Relaxed crystal structures

Na3WO3F3 (R3), relaxed in r2SCAN:
{"group": "R3", "cell": {"a": 5.591, "c": 14.601}, "sites": [["Na", "3a", 0, 0, 0], ["Na", "3a", 0, 0, 0.2141], ["Na", "3a", 0, 0, 0.4977], ["W", "3a", 0, 0, 0.7244], ["O", "9b", 0.0278, 0.4051, 0.443], ["F", "9b", 0.0821, 0.6924, 0.2892]]}

Rb2NaReO5 (I4mm), relaxed in r2SCAN:
{"group": "I4mm", "cell": {"a": 5.923, "c": 8.963}, "sites": [["Re", "2a", 0, 0, 0], ["Na", "2a", 0, 0, 0.4443], ["Rb", "4b", 0, 0.5, 0.2324], ["O", "2a", 0, 0, 0.1958], ["O", "8c", 0.212, 0.212, 0.95]]}

NaCoPt2O6 (R3), relaxed in r2SCAN:
{"group": "R3", "cell": {"a": 5.2, "c": 16.942}, "sites": [["Co", "3a", 0, 0, 0], ["Na", "3a", 0, 0, 0.1681], ["Pt", "3a", 0, 0, 0.3397], ["Pt", "3a", 0, 0, 0.6695], ["O", "9b", 0.3161, 0.0048, 0.0608], ["O", "9b", 0.6686, 0.9946, 0.945]]}

NaPt2RhO6 (R3), relaxed in r2SCAN:
{"group": "R3", "cell": {"a": 5.343, "c": 16.889}, "sites": [["Rh", "3a", 0, 0, 0], ["Na", "3a", 0, 0, 0.1691], ["Pt", "3a", 0, 0, 0.3408], ["Pt", "3a", 0, 0, 0.6704], ["O", "9b", 0.3288, 0.0052, 0.0622], ["O", "9b", 0.6532, 0.9941, 0.9452]]}

Na2Al2O(BO3)2 (P312), relaxed in r2SCAN:
{"group": "P312", "cell": {"a": 4.819, "c": 7.641}, "sites": [["Na", "1a", 0, 0, 0], ["Na", "1b", 0, 0, 0.5], ["Al", "2h", "1/3", "2/3", 0.2249], ["B", "2i", "2/3", "1/3", 0.2945], ["O", "1c", "1/3", "2/3", 0], ["O", "6l", 0.3919, 0.0395, 0.2945]]}

Na2Ga2O(BO3)2 (P312), relaxed in r2SCAN:
{"group": "P312", "cell": {"a": 4.864, "c": 7.788}, "sites": [["Na", "1a", 0, 0, 0], ["Na", "1b", 0, 0, 0.5], ["Ga", "2h", "1/3", "2/3", 0.2308], ["B", "2i", "2/3", "1/3", 0.2966], ["O", "1c", "1/3", "2/3", 0], ["O", "6l", 0.3835, 0.0518, 0.2972]]}

NaSbTeO6 (R3), relaxed in r2SCAN:
{"group": "R3", "cell": {"a": 5.223, "c": 16.657}, "sites": [["Na", "3a", 0, 0, 0.356], ["Sb", "3a", 0, 0, 0.1655], ["Te", "3a", 0, 0, 0.8386], ["O", "9b", 0.3351, 0.0537, 0.2352], ["O", "9b", 0.6798, 0.9647, 0.7698]]}

NaSbTeO6 (P312), relaxed in r2SCAN:
{"group": "P312", "cell": {"a": 5.219, "c": 5.126}, "sites": [["Na", "1a", 0, 0, 0], ["Sb", "1d", "1/3", "2/3", 0.5], ["Te", "1f", "2/3", "1/3", 0.5], ["O", "6l", 0.3786, 0.0084, 0.2886]]}

NaVTeO6 (P3), relaxed in r2SCAN:
{"group": "P3", "cell": {"a": 5.078, "c": 5.101}, "sites": [["Na", "1a", 0, 0, 0], ["Te", "1b", "1/3", "2/3", 0.4664], ["V", "1c", "2/3", "1/3", 0.5224], ["O", "3d", 0.3888, 1.0135, 0.2802], ["O", "3d", 0.6181, 0.0006, 0.6954]]}

NaBiV2O6 (I4mm), relaxed in r2SCAN:
{"group": "I4mm", "cell": {"a": 5.279, "c": 9.182}, "sites": [["Bi", "2a", 0, 0, 0], ["Na", "2a", 0, 0, 0.5163], ["V", "4b", 0, 0.5, 0.2986], ["O", "4b", 0, 0.5, 0.1192], ["O", "8c", 0.2441, 0.2441, 0.8634]]}

NaBiV2O6 (I4mm), relaxed in PBEsol:
{"group": "I4mm", "cell": {"a": 5.256, "c": 9.081}, "sites": [["Bi", "2a", 0, 0, 0], ["Na", "2a", 0, 0, 0.5157], ["V", "4b", 0, 0.5, 0.295], ["O", "4b", 0, 0.5, 0.113], ["O", "8c", 0.2442, 0.2442, 0.8583]]}

NaBiV2O6 (P4mm), relaxed in r2SCAN:
{"group": "P4mm", "cell": {"a": 3.757, "c": 8.045}, "sites": [["Bi", "1a", 0, 0, 0], ["Na", "1a", 0, 0, 0.481], ["V", "1b", 0.5, 0.5, 0.2811], ["V", "1b", 0.5, 0.5, 0.7536], ["O", "1b", 0.5, 0.5, 0.0446], ["O", "1b", 0.5, 0.5, 0.5458], ["O", "2c", 0.5, 0, 0.2895], ["O", "2c", 0.5, 0, 0.812]]}

NaVTeO6 (P3), relaxed in PBEsol:
{"group": "P3", "cell": {"a": 5.086, "c": 5.174}, "sites": [["Na", "1a", 0, 0, 0], ["Te", "1b", "1/3", "2/3", 0.4643], ["V", "1c", "2/3", "1/3", 0.5208], ["O", "3d", 0.3922, 0.0162, 0.2794], ["O", "3d", 0.6184, 0.002, 0.6921]]}
